Relaxed structures: Fm-3m Ir(100) on Cmc21 SrBi2Ta2O9(100)

4 cells of Ir(100) on 1 of SrBi2Ta2O9(100), with [01-1] along [001]; the film is strained by +2.1% and +1.8% in the plane and −1.4% along its normal. The learned potential PET-MAD placed the film on the substrate, for up to three pairs of terminations. DFT then relaxed up to 6 Å on each side of the interface, with the rest of the substrate held and the rest of the film rigid, and the same atoms of each slab alone.

The interface (Bi8Ir28O36Sr4Ta8), relaxed in r2SCAN+rVV10:
84
Lattice="5.518 0 0 0 5.5331 0 0 0 51.2" pbc="T T F"
O 1.394 0.342 6.771
O 4.155 5.213 6.771
Bi 5.297 0.95 7.881
Bi 2.537 4.596 7.869
O 2.872 0.779 9.182
O 0.115 4.758 9.182
O 4.294 2.709 10.921
O 1.533 2.82 10.927
Ta 2.834 1.353 10.983
Ta 0.074 4.178 10.982
O 1.445 0.042 11.442
O 4.205 5.49 11.443
Sr 0.034 1.392 13.059
O 2.891 1.611 13.059
O 0.132 3.922 13.059
Sr 2.792 4.141 13.059
O 1.41 0.084 14.772
O 4.169 5.449 14.772
Ta 2.833 1.373 15.161
O 4.364 2.648 15.16
O 1.605 2.885 15.16
Ta 0.073 4.16 15.161
O 2.911 1.032 17.009
O 0.152 4.501 17.009
Bi 5.305 1.216 18.003
Bi 2.546 4.317 18.003
O 4.055 2.712 19.215
O 1.296 2.821 19.215
O 1.296 0.055 19.28
O 4.055 5.478 19.28
Bi 2.546 1.55 20.492
Bi 5.305 3.983 20.492
O 0.152 1.734 21.486
O 2.911 3.799 21.486
O 1.605 0.118 23.335
Ta 0.073 1.393 23.335
Ta 2.833 4.14 23.335
O 4.364 5.415 23.335
O 4.169 2.682 23.724
O 1.41 2.851 23.724
O 0.132 1.156 25.436
Sr 2.792 1.375 25.436
Sr 0.034 4.158 25.436
O 2.891 4.378 25.436
O 1.439 2.823 27.097
O 4.175 2.718 27.191
O 1.565 0.087 27.451
Ta 0.069 1.417 27.528
Ta 2.814 4.172 27.522
O 4.301 5.474 27.558
O 0.337 1.664 29.358
O 2.686 3.8 29.397
Bi 2.467 1.837 30.157
Bi 5.297 4.99 31.151
O 1.204 2.349 31.808
O 3.904 2.349 31.814
Ir 1.192 0.849 33.157
Ir 3.93 0.854 33.154
Ir 1.202 3.781 33.204
Ir 3.92 3.773 33.208
Ir 5.32 2.32 35.044
Ir 2.562 5.096 35.023
Ir 5.318 5.093 35.028
Ir 2.558 2.31 35.074
Ir 1.176 0.945 36.947
Ir 3.944 0.945 36.946
Ir 1.178 3.703 36.943
Ir 3.942 3.702 36.944
Ir 2.56 2.323 38.826
Ir 5.319 2.323 38.826
Ir 2.56 5.089 38.826
Ir 5.319 5.089 38.826
Ir 1.181 0.939 40.731
Ir 3.941 0.939 40.731
Ir 1.181 3.706 40.731
Ir 3.941 3.706 40.731
Ir 2.562 2.32 42.636
Ir 5.321 2.32 42.636
Ir 2.562 5.087 42.636
Ir 5.321 5.087 42.636
Ir 1.185 0.934 44.419
Ir 3.944 0.934 44.419
Ir 1.185 3.701 44.419
Ir 3.944 3.701 44.419

The strained slab of Fm-3m Ir(100) alone (Ir28), relaxed in r2SCAN+rVV10:
28
Lattice="5.518 0 0 0 5.5331 0 0 0 25.6" pbc="T T F"
Ir 1.178 0.966 7.234
Ir 3.937 0.966 7.235
Ir 1.178 3.732 7.235
Ir 3.937 3.732 7.235
Ir 2.558 2.349 9.004
Ir 5.317 2.349 9.004
Ir 2.558 5.115 9.004
Ir 5.317 5.115 9.004
Ir 1.178 0.966 10.916
Ir 3.937 0.966 10.916
Ir 1.178 3.732 10.916
Ir 3.937 3.732 10.916
Ir 2.557 2.349 12.799
Ir 5.316 2.349 12.799
Ir 2.557 5.116 12.799
Ir 5.316 5.116 12.799
Ir 1.179 0.966 14.704
Ir 3.938 0.966 14.704
Ir 1.179 3.732 14.704
Ir 3.938 3.732 14.704
Ir 2.56 2.346 16.609
Ir 5.319 2.346 16.609
Ir 2.56 5.113 16.609
Ir 5.319 5.113 16.609
Ir 1.183 0.961 18.392
Ir 3.942 0.961 18.392
Ir 1.183 3.727 18.392
Ir 3.942 3.727 18.392
